Relaxed structures: I-42d CuGaTe2(110) on Pm-3m BaSnO3(110)

1 cell of CuGaTe2(110) on 2 of BaSnO3(110), with [1-11] along [1-11]; the film is strained by −2.6% and −2.9% in the plane and +2.2% along its normal. The learned potential PET-MAD placed the film on the substrate, for up to three pairs of terminations. DFT then relaxed up to 6 Å on each side of the interface, with the rest of the substrate held and the rest of the film rigid, and the same atoms of each slab alone.

The interface (14 Ba, 11 Cu, 11 Ga, 42 O, 14 Sn and 22 Te atoms), relaxed in r2SCAN+rVV10:
114
Lattice="4.1233 5.8312 0 -4.1233 5.8312 0 0 0 57.6" pbc="T T F"
O -2.061 4.471 6.889
O 2.063 4.471 6.889
Ba 0.001 5.684 7.898
Ba 0.001 11.515 7.898
O 0.001 2.621 8.041
O 0.001 8.452 8.041
Sn -2.06 2.974 8.139
Sn 2.063 2.974 8.139
O -2.061 7.136 9.337
O 2.062 7.136 9.337
O -2.065 4.23 9.71
O 2.058 4.23 9.71
O -0.001 0.017 10.969
Ba -0.003 2.889 11.019
Sn -2.062 5.826 10.973
O -0.001 5.848 10.969
Sn 2.061 5.826 10.973
Ba -0.002 8.72 11.019
O -2.062 4.373 12.442
O 2.062 4.373 12.442
O -2.062 7.289 12.442
O 2.062 7.289 12.442
Ba 0 0 13.899
Sn -2.062 2.916 13.899
O 0 2.916 13.899
Sn 2.062 2.916 13.899
Ba 0 5.831 13.899
O 0 8.747 13.899
O -2.062 4.373 15.357
O 2.062 4.373 15.357
O -2.062 7.289 15.357
O 2.062 7.289 15.357
O 0 0 16.815
Ba 0 2.916 16.815
Sn -2.062 5.831 16.815
O 0 5.831 16.815
Sn 2.062 5.831 16.815
Ba 0 8.747 16.815
O -2.062 4.373 18.273
O 2.062 4.373 18.273
O -2.062 7.289 18.273
O 2.062 7.289 18.273
Ba 0 0 19.73
Sn -2.062 2.916 19.73
O 0 2.916 19.73
Sn 2.062 2.916 19.73
Ba 0 5.831 19.73
O 0 8.747 19.73
O -2.062 4.373 21.188
O 2.062 4.373 21.188
O -2.062 7.289 21.188
O 2.062 7.289 21.188
Ba -0.005 2.899 22.606
Sn -2.059 5.819 22.642
Ba 0.007 8.736 22.597
O -0.004 0.01 22.671
Sn 2.061 5.829 22.654
O 0.005 5.856 22.658
O -2.036 4.268 23.965
O 2.037 4.32 24.047
O -2.065 7.105 24.285
O 2.069 7.138 24.3
O -0.011 8.656 25.373
O 0.016 2.779 25.455
Sn -2.068 2.959 25.501
Sn -2.054 8.75 25.477
Ba -0.006 5.697 25.64
Ba 0.009 11.541 25.65
O -2.063 4.458 26.796
O 2.076 4.282 26.981
Cu -2.097 3.363 28.468
Te 0.001 1.869 28.605
Ga 2.183 3.387 28.628
Te 0.049 7.585 28.588
Te -2 4.753 30.652
Ga 0.041 0.483 30.795
Te 2.029 4.819 30.815
Cu -0.012 6.31 30.762
Ga -2.047 3.396 32.89
Cu 2.09 3.396 32.913
Te -0.034 7.697 32.881
Te 0.073 1.889 33.003
Te 2.133 4.786 35.046
Cu 0.019 0.478 35.089
Te -2.097 4.785 35.133
Ga 0.019 6.29 35.09
Te -0.034 1.869 37.216
Cu -2.043 3.393 37.259
Ga 2.08 3.375 37.259
Te 0.07 7.702 37.303
Ga 0.019 0.458 39.429
Te -1.99 4.786 39.384
Cu 0.018 6.31 39.428
Te 2.026 4.785 39.472
Te 0.07 1.871 41.641
Ga -2.043 3.375 41.598
Cu 2.08 3.393 41.597
Te -0.034 7.7 41.555
Te 2.133 4.786 43.723
Cu 0.019 0.478 43.766
Te -2.097 4.785 43.81
Ga 0.019 6.29 43.767
Te -0.027 1.837 45.895
Cu -2.036 3.373 45.916
Ga 2.059 3.384 45.927
Te 0.051 7.7 46.017
Te -1.89 4.792 48.023
Ga 0.066 0.385 48.101
Te 1.992 4.821 48.105
Cu 0.051 6.539 48.337
Cu -1.977 8.69 49.625
Ga 1.937 8.641 49.669
Te 0.033 1.68 50.366
Te -0.057 7.549 50.7

The strained slab of I-42d CuGaTe2(110) alone (11 Cu, 11 Ga and 22 Te atoms), relaxed in r2SCAN+rVV10:
44
Lattice="4.1233 5.8312 0 -4.1233 5.8312 0 0 0 35.84" pbc="T T F"
Te 0.095 7.552 6.653
Te -0.002 1.676 6.99
Ga -1.903 8.636 7.683
Cu 2.014 8.681 7.715
Cu -0.021 6.507 8.995
Te -1.961 4.798 9.242
Ga -0.033 0.371 9.251
Te 1.917 4.779 9.331
Te -0.013 7.677 11.323
Cu 2.073 3.349 11.43
Ga -2.02 3.36 11.425
Te 0.066 1.817 11.456
Te 2.132 4.763 13.536
Cu 0.018 0.456 13.58
Te -2.097 4.763 13.624
Ga 0.018 6.267 13.581
Te -0.035 1.846 15.707
Cu -2.044 3.371 15.749
Ga 2.08 3.353 15.75
Te 0.07 7.68 15.793
Ga 0.018 0.436 17.919
Te -1.991 4.763 17.875
Cu 0.018 6.287 17.918
Te 2.026 4.763 17.962
Te -0.035 7.677 20.045
Te 0.07 1.849 20.132
Ga -2.043 3.352 20.088
Cu 2.08 3.371 20.088
Te 2.132 4.763 22.213
Cu 0.018 0.456 22.256
Te -2.097 4.763 22.301
Ga 0.018 6.267 22.258
Te -0.028 1.815 24.385
Cu -2.036 3.351 24.406
Ga 2.058 3.362 24.418
Te 0.05 7.677 24.507
Te -1.891 4.77 26.513
Ga 0.066 0.363 26.592
Te 1.991 4.798 26.595
Cu 0.051 6.517 26.828
Cu -1.977 8.668 28.115
Ga 1.936 8.618 28.16
Te 0.032 1.657 28.856
Te -0.058 7.526 29.191
